Relaxed structures from a DFT study of the reaction Hf* + NbCl5(g) → [1 Nb in Hf's place, with 1 Cl adsorbed]* + HfCl4(g) at a top Hf atom (originally bonded to 6 O) on bare monoclinic HfO2(-111)

They can include metastable forms and reference structures, such as a clean host or a free molecule. Learned potentials proposed many of the starting structures, and made any amorphous part.

A slab (ClHf35NbO72), relaxed in r2SCAN+rVV10 with the first 36 atoms held:
109
Lattice="11.8704 0 0 -4.9449 11.0328 0 0 0 27.5" pbc="T T F"
O 7.925 3.174 6
O 2.319 6.852 6
O -3.286 10.529 6
O 10.59 0.415 6.448
O 4.985 4.093 6.448
O -0.62 7.771 6.448
O 4.385 0.5 6.553
O -1.22 4.177 6.553
O 5.045 7.855 6.553
O 8.164 0.628 6.949
Hf 9.442 2.306 6.904
O 2.559 4.306 6.949
Hf 3.837 5.984 6.904
O -3.046 7.983 6.949
Hf -1.768 9.662 6.904
O 1.771 1.988 7.136
O 8.036 5.665 7.136
O 2.431 9.343 7.136
Hf 3.791 2.556 7.16
Hf -1.815 6.234 7.16
Hf 4.451 9.911 7.16
Hf 6.25 0.095 7.445
Hf 0.579 0.316 7.425
Hf 0.645 3.773 7.445
Hf 6.844 3.994 7.425
Hf 6.91 7.45 7.445
Hf 1.239 7.671 7.425
O 5.826 2.099 7.943
O 0.221 5.776 7.943
O 6.486 9.454 7.943
O -0.571 2.208 8.154
O 5.695 5.886 8.154
O 0.089 9.564 8.154
O 8.513 3.061 8.492
O 2.908 6.738 8.492
O -2.697 10.416 8.492
O 3.73 2.889 9.13
O -1.869 6.59 9.132
O 4.402 10.267 9.122
O 6.632 0.188 9.498
O 1.038 3.851 9.493
O 7.304 7.533 9.498
O 0.229 0.268 9.726
O 6.495 3.946 9.729
O 0.887 7.628 9.735
Hf 5.485 2.022 10.03
Hf -0.12 5.712 10.021
Hf 6.161 9.372 10.039
O -1.391 4.109 10.147
O 4.204 0.436 10.2
Hf -0.294 2.235 10.243
O 4.876 7.782 10.16
Hf 5.981 5.922 10.271
Hf 0.37 9.612 10.297
Hf 8.545 3.551 10.491
Hf 2.937 7.232 10.494
Hf -2.683 10.874 10.512
O 9.665 1.669 10.607
O 4.042 5.35 10.582
O -1.562 9.033 10.585
Hf 8.369 0.072 10.733
Hf 2.769 3.768 10.735
Hf -2.848 7.455 10.768
O 8.035 5.519 11.049
O 2.419 9.205 11.044
O 1.728 1.839 11.092
O 7.231 1.933 11.272
O 1.622 5.604 11.267
O -3.979 9.277 11.284
O 4.515 2.893 11.63
O -1.088 6.555 11.632
O 5.115 10.172 11.613
O -0.268 2.876 12.263
O 6.027 6.442 12.268
O 0.426 10.129 12.302
O 8.891 3.575 12.595
O 3.254 7.25 12.598
O -2.354 10.951 12.635
O 8.057 0.032 12.843
O 2.417 3.686 12.825
O -3.182 7.367 12.87
O 0.137 0.211 13.251
Hf 1.469 1.745 13.308
Hf 7.625 2.027 13.317
Hf 7.699 5.491 13.336
Hf 2.057 5.692 13.314
Hf 2.073 9.158 13.361
Hf -3.546 9.405 13.45
Hf 4.499 3.254 13.591
O 6.517 3.821 13.563
Hf -1.097 6.887 13.589
O 0.927 7.435 13.641
Hf 5.143 10.601 13.562
Nb -1.143 3.49 13.798
O 0.127 5.093 13.83
O 6.377 8.892 13.84
O 5.73 1.504 13.873
Hf 5.107 7.198 13.859
Hf -0.536 10.828 13.936
O -1.523 8.853 14.004
O 9.53 1.69 14.178
O 3.906 5.292 14.199
O 3.301 1.757 14.269
O -2.272 5.269 14.294
O 3.942 9.043 14.302
O 0.182 2.608 14.731
O 6.623 6.307 14.757
O 1.019 9.967 14.794
Cl -3.127 10.568 15.655

A slab (ClHf35NbO72), relaxed in r2SCAN+rVV10 with the first 36 atoms held:
109
Lattice="11.8704 0 0 -4.9449 11.0328 0 0 0 27.5" pbc="T T F"
O 7.925 3.174 6
O 2.319 6.852 6
O -3.286 10.529 6
O 10.59 0.415 6.448
O 4.985 4.093 6.448
O -0.62 7.771 6.448
O 4.385 0.5 6.553
O -1.22 4.177 6.553
O 5.045 7.855 6.553
O 8.164 0.628 6.949
Hf 9.442 2.306 6.904
O 2.559 4.306 6.949
Hf 3.837 5.984 6.904
O -3.046 7.983 6.949
Hf -1.768 9.662 6.904
O 1.771 1.988 7.136
O 8.036 5.665 7.136
O 2.431 9.343 7.136
Hf 3.791 2.556 7.16
Hf -1.815 6.234 7.16
Hf 4.451 9.911 7.16
Hf 6.25 0.095 7.445
Hf 0.579 0.316 7.425
Hf 0.645 3.773 7.445
Hf 6.844 3.994 7.425
Hf 6.91 7.45 7.445
Hf 1.239 7.671 7.425
O 5.826 2.099 7.943
O 0.221 5.776 7.943
O 6.486 9.454 7.943
O -0.571 2.208 8.154
O 5.695 5.886 8.154
O 0.089 9.564 8.154
O 8.513 3.061 8.492
O 2.908 6.738 8.492
O -2.697 10.416 8.492
O 3.726 2.901 9.135
O -1.862 6.595 9.118
O 4.402 10.259 9.131
O 6.639 0.185 9.499
O 1.04 3.842 9.494
O 7.295 7.542 9.494
O 0.24 0.274 9.72
O 6.489 3.943 9.735
O 0.884 7.625 9.737
Hf 5.483 2.031 10.027
Hf -0.098 5.702 10.036
Hf 6.14 9.374 10.031
O -1.388 4.105 10.146
O 4.206 0.434 10.168
Hf -0.3 2.241 10.234
O 4.869 7.789 10.19
Hf 5.978 5.931 10.286
Hf 0.382 9.601 10.285
Hf 8.543 3.549 10.489
Hf 2.92 7.205 10.518
Hf -2.663 10.895 10.49
O 9.655 1.672 10.579
O 4.053 5.348 10.587
O -1.557 9.035 10.615
Hf 8.37 0.077 10.747
Hf -2.84 7.432 10.723
Hf 2.76 3.791 10.766
O 8.028 5.518 11.032
O 2.439 9.195 11.045
O 1.725 1.846 11.1
O 7.233 1.928 11.276
O 1.628 5.595 11.265
O -3.983 9.287 11.274
O 4.491 2.86 11.637
O -1.152 6.502 11.603
O 5.197 10.255 11.638
O -0.288 2.805 12.273
O 6.052 6.479 12.279
O 0.456 10.186 12.263
O 8.91 3.569 12.592
O 3.258 7.244 12.638
O -2.375 10.965 12.614
O 8.057 0.02 12.84
O -3.154 7.369 12.832
O 2.395 3.702 12.871
Hf 1.478 1.778 13.291
Hf 7.649 2.018 13.323
Hf 7.687 5.484 13.333
O 0.798 7.511 13.265
Hf 2.093 9.122 13.349
Hf -3.584 9.376 13.32
O 6.536 3.796 13.531
Hf 2.076 5.73 13.461
O 0.247 0.173 13.631
Hf 4.511 3.222 13.593
Hf -1.127 6.926 13.552
Hf 5.154 10.602 13.604
O 0.077 5.138 13.746
Nb -1.133 3.534 13.794
O 5.75 1.488 13.914
Hf 5.087 7.159 13.904
O 6.401 8.866 13.861
Hf -0.487 10.838 13.871
O 4.096 5.191 14.007
O 9.534 1.674 14.187
O -1.713 8.975 14.184
O 3.259 1.685 14.319
O -2.284 5.291 14.29
O 3.982 9.083 14.277
O 0.199 2.686 14.734
O 6.648 6.292 14.77
O 0.983 9.903 14.765
Cl 2.315 6.712 15.724

A slab (ClHf35NbO72), relaxed in r2SCAN+rVV10 with the first 36 atoms held:
109
Lattice="11.8704 0 0 -4.9449 11.0328 0 0 0 27.5" pbc="T T F"
O 7.925 3.174 6
O 2.319 6.852 6
O -3.286 10.529 6
O 10.59 0.415 6.448
O 4.985 4.093 6.448
O -0.62 7.771 6.448
O 4.385 0.5 6.553
O -1.22 4.177 6.553
O 5.045 7.855 6.553
O 8.164 0.628 6.949
Hf 9.442 2.306 6.904
O 2.559 4.306 6.949
Hf 3.837 5.984 6.904
O -3.046 7.983 6.949
Hf -1.768 9.662 6.904
O 1.771 1.988 7.136
O 8.036 5.665 7.136
O 2.431 9.343 7.136
Hf 3.791 2.556 7.16
Hf -1.815 6.234 7.16
Hf 4.451 9.911 7.16
Hf 6.25 0.095 7.445
Hf 0.579 0.316 7.425
Hf 0.645 3.773 7.445
Hf 6.844 3.994 7.425
Hf 6.91 7.45 7.445
Hf 1.239 7.671 7.425
O 5.826 2.099 7.943
O 0.221 5.776 7.943
O 6.486 9.454 7.943
O -0.571 2.208 8.154
O 5.695 5.886 8.154
O 0.089 9.564 8.154
O 8.513 3.061 8.492
O 2.908 6.738 8.492
O -2.697 10.416 8.492
O 3.729 2.9 9.121
O -1.861 6.587 9.129
O 4.398 10.271 9.135
O 6.639 0.174 9.498
O 1.032 3.855 9.491
O 7.304 7.54 9.496
O 0.232 0.271 9.722
O 6.485 3.942 9.735
O 0.896 7.631 9.731
Hf 5.504 2.02 10.04
Hf -0.119 5.703 10.026
Hf 6.139 9.383 10.027
O 4.21 0.428 10.171
Hf -0.304 2.248 10.243
O -1.397 4.113 10.172
O 4.873 7.789 10.159
Hf 5.99 5.921 10.283
Hf 0.376 9.602 10.275
Hf 8.521 3.527 10.512
Hf 2.941 7.236 10.496
Hf -2.665 10.891 10.489
O 9.666 1.674 10.59
O 4.054 5.35 10.612
O -1.568 9.034 10.586
Hf 2.771 3.768 10.72
Hf -2.841 7.431 10.744
Hf 8.36 0.103 10.776
O 8.047 5.512 11.035
O 1.709 1.841 11.086
O 2.434 9.211 11.059
O 7.234 1.918 11.266
O 1.625 5.61 11.263
O -3.983 9.28 11.281
O 4.43 2.81 11.606
O -1.066 6.579 11.632
O 5.177 10.233 11.643
O -0.262 2.861 12.279
O 6.07 6.524 12.253
O 0.415 10.098 12.28
O 8.888 3.562 12.626
O 3.244 7.265 12.605
O -2.36 10.957 12.607
O 2.425 3.696 12.825
O -3.152 7.351 12.843
O 8.038 0.049 12.885
O 6.406 3.859 13.187
Hf 1.469 1.774 13.287
Hf 7.692 5.442 13.343
Hf 2.04 5.704 13.311
Hf -3.565 9.363 13.325
Hf 2.101 9.167 13.355
Hf 7.643 2.068 13.461
O 0.271 0.147 13.603
Hf 4.479 3.257 13.556
Hf -1.104 6.91 13.594
O 0.909 7.471 13.646
Hf 5.172 10.589 13.599
O 5.681 1.532 13.818
Nb -1.157 3.472 13.827
O 0.123 5.126 13.806
Hf 5.113 7.175 13.855
O 6.419 8.852 13.895
Hf -0.497 10.863 13.869
O 9.734 1.589 13.991
O -2.235 5.319 14.243
O 3.9 5.296 14.183
O -1.704 8.97 14.199
O 3.237 1.702 14.316
O 3.961 9.041 14.308
O 0.232 2.669 14.741
O 6.596 6.233 14.752
O 1.009 9.987 14.77
Cl 7.896 3.102 15.7
